Relaxed crystal structures

BaHI (P4/nmm), relaxed in PBE:
{"group": "P4/nmm", "origin": 2, "cell": {"a": 4.736, "c": 7.902}, "sites": [["Ba", "2c", 0.25, 0.25, 0.1702], ["H", "2a", 0.75, 0.25, 0], ["I", "2c", 0.25, 0.25, 0.662]]}

BaI2 (P-62m), relaxed in PBE:
{"group": "P-62m", "cell": {"a": 9.231, "c": 5.254}, "sites": [["Ba", "1b", 0, 0, 0.5], ["Ba", "2c", "1/3", "2/3", 0], ["I", "3f", 0.2572, 0, 0], ["I", "3g", 0.5933, 0, 0.5]]}

BaI6 (P4/mcc), relaxed in PBE:
{"group": "P4/mcc", "cell": {"a": 9.912, "c": 9.234}, "sites": [["Ba", "2a", 0, 0, 0.25], ["I", "8m", 0.24, 0.1451, 0], ["I", "4e", 0.5, 0, 0]]}

BaI8 (Cmme), relaxed in PBE:
{"group": "Cmme", "cell": {"a": 9.231, "b": 29.319, "c": 9.984}, "sites": [["Ba", "4a", 0.25, 0, 0], ["I", "4d", 0, 0, 0.5], ["I", "8m", 0, -0.0479, 0.2403], ["I", "8m", 0, 0.0823, 0.1395], ["I", "8m", 0, 0.1683, -0.0171], ["I", "4g", 0, 0.25, -0.1837]]}

BaI8 (P2/m), relaxed in PBE:
{"group": "P2/m", "cell": {"a": 19.197, "b": 9.392, "c": 19.081, "beta": 89.9}, "sites": [["Ba", "2i", 0, 0.2388, 0], ["I", "2n", 0.0338, 0.5, 0.113], ["I", "2m", 0.1299, 0, 0.0725], ["I", "2m", 0.258, 0, -0.0136], ["I", "2m", 0.3842, 0, -0.1], ["I", "1d", 0.5, 0, 0], ["I", "2m", -0.0738, 0, 0.1283], ["I", "2m", 0.0126, 0, 0.2569], ["I", "2m", 0.0988, 0, 0.3826], ["I", "1c", 0, 0, 0.5]]}

BaI8 (C2/m), relaxed in PBE:
{"group": "C2/m", "cell": {"a": 32.997, "b": 9.414, "c": 16.105, "beta": 112.69}, "sites": [["Ba", "4e", 0.25, 0.25, 0], ["I", "4i", 0.2857, 0, 0.1618], ["I", "4i", 0.2624, 0, -0.1557], ["I", "4i", 0.3548, 0, -0.028], ["I", "4i", 0.4456, 0, 0.107], ["I", "2b", 0, 0.5, 0], ["I", "4i", 0.1616, 0, -0.0459], ["I", "4i", 0.1274, 0, -0.2442], ["I", "4i", 0.0958, 0, -0.4415], ["I", "2c", 0, 0, 0.5]]}

BaI9 (Cm), relaxed in PBE:
{"group": "Cm", "cell": {"a": 30.679, "b": 9.339, "c": 22.372, "beta": 116.97}, "sites": [["Ba", "4b", 0, 0.2473, 0], ["I", "2a", 0.0712, 0, 0.1116], ["I", "2a", 0.4878, 0, -0.1137], ["I", "2a", -0.0536, 0, -0.14], ["I", "2a", 0.0534, 0, -0.0884], ["I", "2a", 0.1613, 0, -0.0117], ["I", "2a", 0.2127, 0, -0.0947], ["I", "2a", 0.2746, 0, -0.163], ["I", "2a", 0.369, 0, -0.0396], ["I", "2a", 0.4612, 0, 0.0852], ["I", "2a", -0.0751, 0, 0.036], ["I", "2a", -0.1684, 0, -0.0869], ["I", "2a", -0.2633, 0, -0.2096], ["I", "2a", -0.2357, 0, -0.3189], ["I", "2a", -0.2096, 0, -0.4301], ["I", "2a", -0.3067, 0, -0.5467], ["I", "2a", -0.4054, 0, -0.6586], ["I", "2a", -0.3992, 0, -0.7862], ["I", "2a", -0.4017, 0, -0.9193]]}
